Relaxed structures: amorphous SiO2/HfO2 with an oxide layer of 50% Bi and 50% Ta

Each slab has the added oxide between SiO2 below and HfO2 above. Learned potentials melted, quenched and relaxed it. DFT then relaxed only its middle, for up to 12 steps.

A slab (Bi4Hf24O112Si24Ta4), relaxed in r2SCAN:
168
Lattice="10.5 0 0 0 10.5 0 0 0 30" pbc="T T F"
O 3.003 5.303 5.332
O 2.218 7.992 5.365
O 0.328 6.162 5.565
O 0.389 10.054 5.602
O 3.007 0.001 5.894
O 3.948 2.685 5.885
Si 1.937 6.441 5.87
O 8.006 0.011 6.023
O 5.602 4.932 6.112
O 9.13 8.247 6.091
Si 1.809 9.397 6.127
Si 4.059 4.326 6.178
O 8.254 5.712 6.329
Si 9.542 6.713 6.443
Si 9.46 9.825 6.386
Si 3.913 1.186 6.604
O 5.473 0.71 6.76
Si 6.841 5.403 7.109
Si 6.946 0.243 7.266
O 2.064 6.485 7.495
O 3.537 4.511 7.658
O 1.465 8.93 7.69
O 6.519 6.773 7.932
O 9.767 10.467 7.876
O 3.166 1.264 8.05
O 10.076 6.903 7.969
O 6.835 9.361 8.136
O 7.665 1.368 8.217
O 7.048 4.171 8.164
Si 1.074 7.456 8.33
Si 9.141 1.09 8.892
Si 6.793 7.977 8.991
O 10.055 2.446 9.128
Si 3.51 4.126 9.207
Si 2.957 0.61 9.512
O 2.105 3.345 9.45
O 4.93 3.36 9.506
O 3.66 9.648 9.495
Si 6.471 3.878 9.636
O 1.122 7.274 9.925
O 8.083 7.669 9.943
O 1.419 0.44 10.068
Si 0.61 3.26 10.089
O 3.462 5.474 10.092
O 5.628 8.107 10.108
O 8.821 0.306 10.253
O 0.098 4.785 10.367
O 6.354 5.299 10.411
O 7.509 3 10.553
O 3.736 1.45 10.68
Si 4.383 8.896 10.731
Si 0.546 6.206 11.025
O 3.393 7.823 11.387
O 0.757 2.466 11.5
Si 3.34 6.229 11.511
Si 1.042 0.863 11.634
Si 8.308 7.57 11.557
Si 8.69 0.091 11.842
O 9.786 6.893 11.789
O 4.746 9.942 11.927
Si 6.181 5.434 12.008
O 1.811 5.934 12.054
Si 3.863 0.806 12.178
Si 7.672 2.86 12.197
O 8.203 9.074 12.178
O 10.242 0.197 12.323
O 7.619 1.208 12.395
O 4.643 5.806 12.396
O 7.224 6.643 12.381
O 2.311 0.428 12.53
O 6.536 3.982 12.679
O 8.93 3.261 13.134
O 4.511 1.737 13.286
O 4.483 4.316 14.664
O 9.028 0.769 15.028
O 2.524 1.405 15.013
Ta 4.214 2.587 15.088
Bi 8.758 2.784 15.241
Bi 0.466 6.598 15.233
O 2.088 7.836 15.506
O 9.634 8.162 15.513
Bi 5.816 10.158 15.531
Bi 5.855 5.882 15.551
O 5.266 7.998 15.702
O 5.795 1.943 15.768
O 0.297 3.086 15.894
Hf 9.368 9.855 16.377
Ta 1.637 1.965 16.528
O 3.235 3.015 16.748
Hf 3.521 7.986 16.764
O 0.591 0.3 16.928
O 4.199 5.967 16.857
O 4.098 10.059 16.889
O 7.411 10.155 16.929
O 7.385 5.333 17.009
O 0.568 5.96 17.209
O 2.873 7.235 18.535
O 9.355 9.366 18.492
O 1.868 1.786 18.571
O 9.222 4.141 18.611
O 9.153 1.367 18.736
O 5.695 4.207 18.69
O 5.763 1.391 18.756
O 9.063 6.58 18.836
O 5.864 6.666 18.799
O 5.732 9.373 18.813
O 2.26 9.696 18.834
O 2.076 4.605 18.892
Ta 0.216 5.336 18.939
Hf 4.001 5.435 18.911
Ta 7.363 5.359 18.898
Hf 4.124 0.07 19.023
Hf 7.428 0.111 19.007
Hf 0.467 0.163 19.093
Hf 9.157 2.74 20.223
Hf 5.667 2.793 20.206
Hf 9.238 8.025 20.215
Hf 2.158 2.947 20.254
O 7.458 3.94 20.342
Hf 5.773 7.994 20.294
Hf 2.311 8.151 20.253
O 3.941 3.917 20.408
O 0.568 6.617 20.444
O 7.58 9.17 20.445
O 0.341 3.932 20.475
O 0.449 9.149 20.498
O 3.871 1.418 20.597
O 4.027 9.194 20.574
O 0.459 1.409 20.711
O 7.451 1.402 20.702
O 3.99 6.617 20.681
O 7.46 6.61 20.7
O 2.213 7.766 22.341
O 5.717 7.769 22.34
O 9.22 7.766 22.338
O 2.213 2.518 22.357
O 5.71 2.519 22.354
O 9.211 2.52 22.354
O 2.217 5.236 22.54
O 5.715 5.239 22.533
O 9.215 5.239 22.538
O 2.215 10.491 22.545
O 5.714 10.493 22.549
O 9.216 10.492 22.542
Hf 0.465 1.107 22.836
Hf 3.964 1.108 22.841
Hf 7.466 1.108 22.838
Hf 0.467 6.354 22.821
Hf 3.965 6.355 22.819
Hf 7.466 6.357 22.819
Hf 2.216 3.771 23.939
Hf 5.714 3.774 23.934
Hf 9.213 3.772 23.936
Hf 2.215 9.015 23.929
Hf 5.716 9.017 23.93
Hf 9.217 9.015 23.926
O 0.461 2.473 24.311
O 3.966 2.476 24.314
O 7.463 2.478 24.31
O 0.465 7.718 24.297
O 3.968 7.723 24.292
O 7.468 7.724 24.292
O 0.465 4.916 24.354
O 3.966 4.92 24.355
O 7.462 4.922 24.353
O 0.465 10.16 24.358
O 3.962 10.163 24.363
O 7.468 10.164 24.359

A slab (Bi4Hf24O112Si24Ta4), relaxed in r2SCAN:
168
Lattice="10.5 0 0 0 10.5 0 0 0 30" pbc="T T F"
O 5.545 3.432 5.435
O 0.218 3.483 5.43
O 7.656 1.917 5.504
O 2.867 2.865 5.468
O 0.972 0.906 5.567
O 0.403 8.743 5.624
O 8.999 10.304 5.623
O 10.279 6.094 5.741
O 8.203 4.44 5.839
Si 1.363 2.436 5.957
Si 7.058 3.302 6.052
Si 0.024 10.211 6.145
Si 9.795 4.607 6.191
O 2.228 7.192 6.153
Si 4.264 2.882 6.314
Si 7.805 0.562 6.369
Si 0.621 7.326 6.364
O 6.435 10.212 6.364
O 4.045 9.175 6.614
O 4.459 1.349 6.843
Si 5.028 10.358 7.147
Si 3.308 7.849 7.162
O 4.31 6.599 7.452
O 1.403 2.57 7.579
O 6.815 3.069 7.623
O 4.238 3.925 7.572
O 10.083 4.404 7.802
O 0.079 10.281 7.782
O 8.265 0.832 7.914
O 0.199 7.421 7.948
O 2.075 5.135 7.984
Si 3.682 5.298 8.206
Si 1.043 3.939 8.378
O 2.537 8.238 8.551
O 5.268 10.115 8.726
Si 9.358 0.05 8.835
Si 6.497 3.234 9.156
Si 1.137 7.767 9.232
O 8.664 9.136 9.26
O 6.57 4.808 9.522
O 5.106 2.542 9.631
O 3.941 5.586 9.777
O 1.211 3.57 9.918
O 9.837 0.886 10.136
O 7.63 2.508 10.062
O 1.242 6.471 10.212
O 0.66 8.893 10.317
Si 5.198 9.654 10.27
O 7.831 6.865 10.403
O 4.484 8.209 10.373
Si 7.986 8.473 10.573
Si 7.003 5.563 10.894
Si 4.342 6.69 10.917
O 6.671 9.359 10.873
O 4.506 0.392 11.09
Si 4.673 2.024 11.107
Si 1.742 3.357 11.438
O 3.273 2.768 11.479
O 5.682 6.136 11.626
Si 10.076 1.2 11.717
Si 7.513 2.768 11.655
O 7.717 4.408 11.839
Si 1.634 6.345 11.799
O 8.958 8.633 11.842
Si 0.056 8.83 11.851
O 0.729 2.267 12.039
O 3.174 6.746 12.009
O 5.961 2.401 12.091
O 1.463 4.783 12.172
O 8.675 1.844 12.324
O 0.181 10.35 12.428
O 0.71 7.489 12.56
O 7.751 6.873 14.189
O 2.559 3.085 14.299
O 2.232 8.974 14.447
Bi 2.446 0.632 14.583
O 2.297 6.143 14.637
Bi 8.796 4.959 14.903
O 10.01 8.809 14.946
O 6.732 9.549 15.07
Ta 8.179 8.334 15.207
Ta 1.156 7.644 15.263
Ta 2.923 4.491 15.362
O 10.22 6.262 15.538
O 9.998 3.22 15.726
O 4.747 4.318 15.796
O 4.155 0.594 15.908
O 0.974 0.794 16.087
Bi 6.149 2.776 16.135
Bi 5.039 9.257 16.431
O 7.55 4.337 16.644
O 8.466 0.906 16.826
Ta 10.107 1.839 16.861
O 2.074 4.158 16.933
O 1.876 7.846 16.903
O 7.837 7.752 16.886
O 6.218 2.537 18.241
O 6.205 9.712 18.225
O 0.781 2.149 18.418
O 8.844 2.62 18.604
O 6.358 6.078 18.644
O 3.574 9.6 18.612
O 8.868 6.019 18.721
O 1.107 6.079 18.749
O 3.603 6.1 18.682
O 1.05 9.617 18.726
Hf 7.623 0.761 18.8
O 3.395 2.529 18.786
Hf 7.575 4.412 18.828
O 8.724 9.536 18.84
Hf 2.357 4.453 18.922
Hf 7.636 7.719 18.91
Hf 2.195 7.821 18.959
Hf 2.243 0.755 19.079
Hf 4.898 2.563 20.14
Hf 4.972 6.091 20.149
Hf 4.933 9.593 20.134
O 6.083 0.847 20.213
Hf 10.15 2.535 20.222
O 6.097 4.209 20.246
Hf 10.221 6.018 20.211
Hf 10.193 9.548 20.233
O 0.863 4.161 20.293
O 6.098 7.941 20.274
O 0.818 7.821 20.474
O 0.869 0.842 20.57
O 8.784 0.871 20.575
O 8.81 4.274 20.615
O 3.612 4.354 20.627
O 8.826 7.741 20.643
O 3.575 7.849 20.605
O 3.568 0.757 20.655
O 4.714 2.558 22.302
O 9.965 2.559 22.304
O 4.716 6.06 22.304
O 9.967 6.059 22.305
O 4.716 9.558 22.304
O 9.966 9.558 22.303
O 2.187 2.557 22.498
O 7.438 2.556 22.497
O 2.187 6.055 22.499
O 7.438 6.055 22.499
O 2.188 9.554 22.499
O 7.437 9.555 22.499
Hf 3.301 0.806 22.786
Hf 8.551 0.806 22.786
Hf 3.301 4.305 22.787
Hf 8.553 4.305 22.787
Hf 3.302 7.805 22.788
Hf 8.552 7.806 22.788
Hf 0.715 2.554 23.887
Hf 5.965 2.554 23.887
Hf 0.716 6.054 23.89
Hf 5.966 6.054 23.889
Hf 0.716 9.553 23.889
Hf 5.966 9.553 23.887
O 1.861 0.804 24.31
O 4.669 0.809 24.26
O 7.111 0.804 24.31
O 9.92 0.808 24.261
O 1.861 4.304 24.313
O 4.67 4.308 24.259
O 7.111 4.304 24.312
O 9.919 4.308 24.261
O 1.86 7.802 24.312
O 4.669 7.808 24.263
O 7.11 7.803 24.311
O 9.919 7.809 24.263

A slab (Bi4Hf24O112Si24Ta4), relaxed in r2SCAN:
168
Lattice="10.5 0 0 0 10.5 0 0 0 30" pbc="T T F"
O 1.528 5.65 5.433
O 10.086 7.745 5.533
O 2.357 2.89 5.635
O 7.409 8.107 5.621
O 4.692 8.739 5.574
O 2.846 0.21 5.682
O 0.362 1.265 5.708
O 3.949 4.829 6.058
Si 0.961 7.053 6.115
O 2.122 8.178 6.053
O 8.904 10.155 6.102
Si 1.901 1.433 6.197
Si 2.369 4.428 6.188
O 8.444 2.309 6.334
O 6.804 4.389 6.347
Si 8.849 8.543 6.254
Si 3.306 9.261 6.281
Si 5.981 8.136 6.384
Si 9.491 1.085 6.554
Si 5.364 5.053 6.828
O 5.612 6.641 6.868
Si 8.04 3.655 7.157
O 9.398 4.539 7.409
O 1.598 4.3 7.644
O 0.579 6.617 7.632
O 6.166 9.104 7.692
O 1.927 1.31 7.829
O 8.875 8.168 7.828
O 3.611 9.394 7.88
O 9.86 1.13 8.141
Si 0.256 5.11 8.147
O 5.057 4.369 8.259
O 7.438 3.297 8.634
Si 4.966 9.235 8.771
Si 0.757 1.27 8.946
Si 6.096 3.835 9.35
Si 8.795 8.248 9.481
O 4.686 7.881 9.63
O 0.135 5.174 9.759
O 5.451 10.409 9.792
O 1.105 10.482 9.834
O 0.885 2.502 9.954
O 8.252 6.828 10.012
O 10.328 8.33 9.999
O 6.323 5.192 10.159
O 7.741 9.276 10.26
O 5.499 2.764 10.38
Si 0.983 9.184 10.768
Si 7.517 5.813 10.993
O 2.529 8.606 10.963
Si 6.412 9.887 11.037
Si 4.06 8.084 11.12
O 3.113 3.326 11.241
Si 10.196 4.969 11.308
Si 1.612 2.727 11.399
O 8.588 4.644 11.366
Si 4.624 3.067 11.713
O 5.262 8.976 11.833
O 0.635 3.861 12.016
O 4.035 6.718 11.982
O 6.952 0.392 12.197
O 0.411 9.426 12.245
O 1.818 1.428 12.294
O 10.295 6.251 12.318
O 6.743 6.415 12.307
O 5.163 4.377 12.503
O 4.956 1.902 12.766
Si 5.216 5.97 12.773
Si 6.306 1.265 13.428
Bi 1.171 0.112 13.72
O 9.863 1.172 13.712
O 7.38 2.362 14.056
O 9.479 4.259 14.208
Ta 9.932 6.222 14.217
O 5.114 6.073 14.379
O 5.752 0.453 14.707
O 8.237 6.795 14.711
O 0.63 7.575 14.691
Bi 7.079 4.506 14.752
Ta 9.5 2.407 15.028
O 3.41 2.086 15.396
O 2.716 4.545 15.498
O 0.684 2.498 15.717
O 10.26 5.79 16.15
Ta 4.59 0.947 16.209
Hf 4.179 5.604 16.196
O 3.853 9.767 16.234
O 8.916 1.102 16.357
O 8.467 3.765 16.541
O 5.85 4.293 16.544
O 2.765 7.077 16.508
Bi 7.426 8.053 16.583
O 10.017 9.16 16.624
Hf 0.832 7.574 16.745
Hf 2.323 3.145 16.82
O 5.426 7.359 16.878
O 6.074 1.405 17.303
Si 9.438 10.477 17.389
Hf 3.801 8.409 17.673
Ta 9.607 4.956 17.791
O 3.444 1.654 17.887
O 3.486 4.609 17.915
O 8.163 6.683 18.035
Hf 6.872 3.047 18.059
O 0.4 3.639 18.102
O 1.778 8.853 18.108
O 8.135 9.813 18.174
O 0.064 0.634 18.417
O 0.439 6.324 18.394
O 8.254 4.401 19.058
O 8.011 1.734 19.208
O 4.183 7.001 19.226
O 4.306 9.705 19.155
O 5.467 3.196 19.416
Hf 4.073 4.764 19.833
Hf 1.082 9.818 19.807
Hf 4.098 1.523 19.889
Bi 9.895 2.341 19.97
O 10.2 8.449 20.028
Hf 7.681 6.536 20.141
Hf 7.653 10.27 20.095
O 3.06 3.132 20.23
O 6.761 8.367 20.166
Hf 0.853 6.839 20.344
Hf 4.387 8.334 20.613
O 2.465 0.525 20.7
O 5.917 0.485 20.734
O 6.005 5.641 20.686
O 2.339 8.368 20.661
O 9.562 0.315 20.768
O 2.46 5.648 20.773
O 9.54 5.88 20.759
O 0.759 1.775 22.39
O 4.26 1.773 22.392
O 7.762 1.776 22.392
O 0.762 7.023 22.39
O 4.261 7.024 22.387
O 7.76 7.026 22.389
O 0.765 4.497 22.586
O 4.263 4.497 22.587
O 7.763 4.499 22.585
O 0.767 9.748 22.588
O 4.263 9.747 22.587
O 7.763 9.749 22.586
Hf 2.515 0.362 22.877
Hf 6.013 0.363 22.877
Hf 9.515 0.362 22.875
Hf 2.513 5.612 22.874
Hf 6.013 5.612 22.873
Hf 9.514 5.612 22.872
Hf 0.763 3.026 23.975
Hf 4.263 3.027 23.976
Hf 7.763 3.027 23.975
Hf 0.764 8.275 23.974
Hf 4.263 8.274 23.974
Hf 7.762 8.276 23.974
O 2.511 1.734 24.347
O 6.013 1.734 24.347
O 9.513 1.73 24.347
O 2.515 6.983 24.344
O 6.011 6.983 24.344
O 9.512 6.98 24.344
O 2.513 4.175 24.404
O 6.014 4.174 24.401
O 9.513 4.171 24.397
O 2.514 9.424 24.406
O 6.013 9.423 24.402
O 9.514 9.42 24.398

A slab (Bi4Hf24O112Si24Ta4), relaxed in r2SCAN:
168
Lattice="10.5 0 0 0 10.5 0 0 0 30" pbc="T T F"
O 2.196 9.582 5.362
O 3.457 1.497 5.501
O 4.907 9.695 5.52
O 2.229 6.995 5.647
O 3.56 4.339 5.744
O 10.252 8.343 5.877
Si 3.481 10.419 5.932
Si 1.383 8.343 6.081
O 7.583 8.795 6.132
Si 3.714 2.834 6.431
Si 2.72 5.62 6.411
O 10.402 2.577 6.642
Si 6.082 9.27 6.597
O 9.355 0.16 6.717
O 1.267 4.969 6.731
Si 9.071 9.065 6.788
O 5.261 2.635 6.951
O 6.335 0.138 7.412
Si 0.986 3.529 7.405
Si 9.438 1.567 7.498
O 2.467 2.821 7.528
O 5.471 8.047 7.461
O 3.37 10.364 7.572
O 7.912 2.169 7.651
O 3.667 6.087 7.657
O 1.453 8.596 7.687
Si 6.341 1.71 7.767
O 9.073 8.654 8.377
Si 4.519 7.212 8.469
Si 2.511 9.425 8.59
O 0.241 3.894 8.779
O 10.253 1.353 8.892
O 9.43 6.233 9.117
O 3.45 8.221 9.18
O 5.956 1.764 9.34
O 5.372 6.41 9.552
Si 9.03 7.701 9.703
O 1.767 10.355 9.697
Si 9.837 4.79 9.799
Si 0.947 1.246 9.972
O 2.064 2.431 10.138
O 8.762 3.603 10.184
O 7.623 7.346 10.46
Si 6.417 1.355 10.83
O 9.971 8.434 10.801
Si 6.22 6.661 10.893
O 8.012 1.265 11.065
O 5.89 10.374 11.207
O 0.018 1.556 11.264
Si 9.119 2.402 11.266
O 10.414 5.203 11.28
O 3.844 4.008 11.357
Si 2.602 2.987 11.572
O 6.192 5.247 11.723
O 5.963 2.55 11.789
O 5.506 7.754 11.835
Si 5.265 3.944 12.156
Si 5.284 9.294 12.24
O 3.682 9.54 12.206
O 3.043 1.665 12.377
Si 10.443 8.678 12.352
O 1.522 3.706 12.534
O 0.911 10.023 12.548
O 9.314 3.237 12.658
Si 0.042 4.326 12.663
O 0.827 7.48 12.899
Ta 2.566 0.049 13.289
O 9.094 8.905 13.268
O 5.029 3.883 13.752
O 5.79 9.412 13.751
O 10.433 4.984 14.151
O 2.623 9.165 14.647
O 5.964 1.349 14.764
O 3.349 0.994 14.875
Bi 5.851 6.102 14.941
Bi 1.632 7.272 14.929
Si 9.057 9.216 14.871
Si 6.138 10.277 15.103
O 10.266 10.252 15.19
Ta 4.577 2.641 15.361
O 7.698 9.932 15.372
O 3.83 6.581 15.497
O 2.934 3.512 15.734
O 9.365 7.912 15.786
Ta 10.378 4.426 15.997
O 10.486 2.623 16.072
O 5.313 4.482 16.256
O 5.141 9.766 16.288
O 6.684 7.3 16.41
Hf 3.115 9.968 16.55
O 1.333 5.309 16.75
O 8.892 5.281 16.679
O 1.802 8.37 16.828
Hf 10.438 0.654 16.904
Hf 3.4 5.12 16.889
O 4.887 2.087 17.114
O 1.869 0.867 17.159
Hf 8.616 7.139 17.55
O 8.905 1.57 17.781
Bi 5.61 7.883 18.299
O 3.233 6.553 18.44
O 0.04 9.731 18.45
O 10.318 6.862 18.646
O 7.426 9.026 18.594
O 3.266 9.387 18.587
O 3.74 4.127 18.688
O 7.137 6.411 18.702
O 7.103 3.845 18.844
Hf 1.65 7.819 18.822
O 10.147 3.757 18.923
Hf 5.334 2.744 18.991
Bi 1.883 2.584 19.1
Ta 8.535 2.603 19.291
O 6.732 1.419 19.54
O 3.877 1.557 19.681
Hf 7.218 10.108 20.292
O 1.533 0.962 20.407
O 9.001 1.06 20.4
Hf 6.98 5.318 20.42
Hf 10.382 5.304 20.374
Hf 3.52 5.371 20.374
O 1.679 6.35 20.392
Hf 10.45 10.169 20.398
Hf 3.382 10.286 20.373
O 5.212 6.423 20.453
O 1.72 8.941 20.707
O 5.288 9.444 20.682
O 5.254 3.837 20.81
O 1.85 3.85 20.822
O 8.736 6.222 20.751
O 8.672 3.713 20.93
O 8.823 9.03 20.909
O 0.012 4.957 22.512
O 3.511 4.955 22.513
O 7.013 4.957 22.512
O 0.012 10.205 22.494
O 3.508 10.204 22.493
O 7.01 10.204 22.495
O 0.013 2.433 22.703
O 3.516 2.431 22.702
O 7.015 2.433 22.704
O 0.012 7.678 22.695
O 3.513 7.679 22.696
O 7.013 7.678 22.695
Hf 1.765 3.547 22.998
Hf 5.264 3.547 22.999
Hf 8.764 3.549 22.998
Hf 1.763 8.796 22.978
Hf 5.263 8.795 22.978
Hf 8.763 8.794 22.978
Hf 0.014 0.958 24.081
Hf 3.514 0.957 24.081
Hf 7.015 0.958 24.082
Hf 0.013 6.215 24.091
Hf 3.512 6.216 24.092
Hf 7.012 6.215 24.093
O 1.764 10.17 24.446
O 5.261 10.17 24.445
O 8.766 10.168 24.446
O 1.764 2.108 24.518
O 5.266 2.108 24.52
O 8.764 2.107 24.52
O 1.761 4.923 24.467
O 5.263 4.923 24.466
O 8.761 4.923 24.467
O 1.762 7.364 24.511
O 5.263 7.365 24.513
O 8.762 7.364 24.513

A slab (Bi4Hf24O112Si24Ta4), relaxed in r2SCAN:
168
Lattice="10.5 0 0 0 10.5 0 0 0 30" pbc="T T F"
O 2.8 1.732 5.346
O 3.78 4.45 5.439
O 2.109 9.531 5.579
O 5.702 6.305 5.694
O 2.849 6.98 5.771
Si 3.501 2.99 6.128
Si 4.111 5.93 6.09
O 8.087 7.658 6.165
Si 2.239 0.499 6.277
Si 1.842 8.138 6.42
O 0.204 7.961 6.477
O 4.866 2.257 6.619
O 8.111 5.045 6.567
Si 7.133 6.383 6.566
O 0.777 1.049 6.704
O 9.102 10.183 6.682
Si 9.228 8.556 6.934
O 8.94 2.442 6.992
Si 9.775 1.052 7.291
O 2.535 3.349 7.393
O 3.264 0.193 7.558
Si 8.142 3.76 7.592
O 4.159 5.885 7.714
O 6.579 3.515 7.87
O 2.259 8.384 7.989
Si 5.511 2.351 8.093
O 6.653 6.576 8.109
O 4.837 8.443 8.123
O 8.918 8.432 8.525
Si 3.508 9.333 8.452
Si 5.133 6.892 8.557
O 6.283 1.079 8.739
O 9.939 0.973 8.911
Si 2.794 3.078 8.962
O 8.663 4.085 9.103
O 4.367 2.756 9.162
O 1.682 2.127 9.559
O 2.838 4.442 9.892
O 3.446 9.761 9.976
Si 0.279 1.599 10.144
O 4.682 6.473 10.052
Si 8.463 8.696 10.088
Si 6.775 0.823 10.266
O 7.966 10.244 10.253
Si 8.482 3.419 10.546
O 7.087 7.878 10.46
O 7.383 2.247 10.75
Si 3.909 5.242 10.825
O 9.929 2.769 10.91
O 0.645 0.468 11.202
O 5.481 0.458 11.179
O 9.606 8.311 11.193
Si 4.2 9.967 11.396
O 5.183 4.414 11.495
O 7.958 4.614 11.497
O 4.783 8.524 11.847
Si 6.321 7.983 11.909
O 3.009 5.831 12.009
Si 6.533 4.878 12.284
O 3.05 0.067 12.36
Si 1.438 0.176 12.581
O 6.412 6.484 12.553
O 0.578 6.593 12.604
Si 10.304 8.037 12.676
O 7.099 9.104 12.756
O 0.867 9.235 13.026
Si 1.809 5.639 13.078
O 1.341 4.061 13.206
O 1.101 1.412 13.613
O 6.824 4.12 13.698
O 9.277 8.012 13.921
O 7.721 1.166 14.05
Bi 8.7 2.949 14.078
Si 1.768 2.822 14.211
O 3.329 2.554 14.259
Ta 6.782 10.045 14.432
O 2.427 6.051 14.493
O 5.085 0.094 14.585
Bi 8.117 6.545 14.878
O 6.246 8.037 14.977
Bi 5.035 2.908 15.404
O 9.906 5.401 15.506
O 1.081 3.123 15.678
O 2.86 8.109 16.047
O 4.069 4.614 16.087
O 8.824 3.145 16.191
Ta 3.109 6.247 16.246
O 7.365 9.881 16.236
Bi 3.25 10.186 16.348
Ta 10.352 4.18 16.784
O 7.976 7.164 16.918
Ta 6.265 8.363 16.871
O 4.531 1.649 16.987
O 4.932 6.854 17.076
O 1.496 5.722 17.157
O 4.908 9.56 17.428
O 10.322 2.743 18.469
O 9.82 5.183 18.493
O 2.612 10.415 18.545
O 6.753 2.68 18.687
O 10.179 7.75 18.823
O 3.082 7.767 18.837
O 6.593 7.971 18.801
O 6.78 0.204 18.886
O 10.085 0.193 18.868
Hf 5.057 1.521 18.919
O 3.257 5.301 18.934
O 6.636 5.468 18.903
O 3.092 2.425 18.982
Hf 8.353 6.735 19.009
Hf 8.404 1.406 19.134
Hf 1.416 6.698 19.103
Hf 1.34 1.432 19.216
Hf 4.847 6.624 19.207
Hf 6.689 4.055 20.297
Hf 10.125 4.071 20.305
Hf 10.123 9.242 20.318
Hf 3.096 9.285 20.255
Hf 3.186 3.918 20.353
Hf 6.581 9.352 20.37
O 4.991 2.915 20.467
O 8.489 2.88 20.508
O 8.339 8.194 20.488
O 4.783 0.196 20.604
O 1.287 2.919 20.635
O 1.377 8.19 20.604
O 4.863 8.164 20.581
O 1.242 5.458 20.683
O 8.48 5.46 20.734
O 1.399 0.204 20.809
O 8.385 0.22 20.81
O 4.929 5.383 20.845
O 3.128 4.301 22.441
O 6.628 4.3 22.443
O 10.127 4.302 22.444
O 3.128 9.549 22.442
O 6.627 9.55 22.442
O 10.126 9.551 22.441
O 3.128 1.577 22.637
O 6.628 1.578 22.639
O 10.127 1.578 22.638
O 3.128 6.828 22.639
O 6.629 6.827 22.639
O 10.129 6.829 22.635
Hf 1.377 0.465 22.923
Hf 4.878 0.464 22.926
Hf 8.376 0.466 22.926
Hf 1.377 5.715 22.926
Hf 4.878 5.715 22.926
Hf 8.378 5.715 22.926
Hf 3.128 3.051 24.025
Hf 6.628 3.052 24.027
Hf 10.128 3.051 24.027
Hf 3.128 8.301 24.026
Hf 6.629 8.3 24.026
Hf 10.128 8.3 24.024
O 1.377 1.904 24.449
O 1.381 4.345 24.398
O 4.874 4.346 24.399
O 8.374 4.347 24.401
O 1.376 9.595 24.397
O 4.877 9.595 24.399
O 8.376 9.595 24.399
O 4.878 1.905 24.45
O 8.378 1.906 24.451
O 1.377 7.155 24.451
O 4.879 7.155 24.451
O 8.38 7.154 24.451
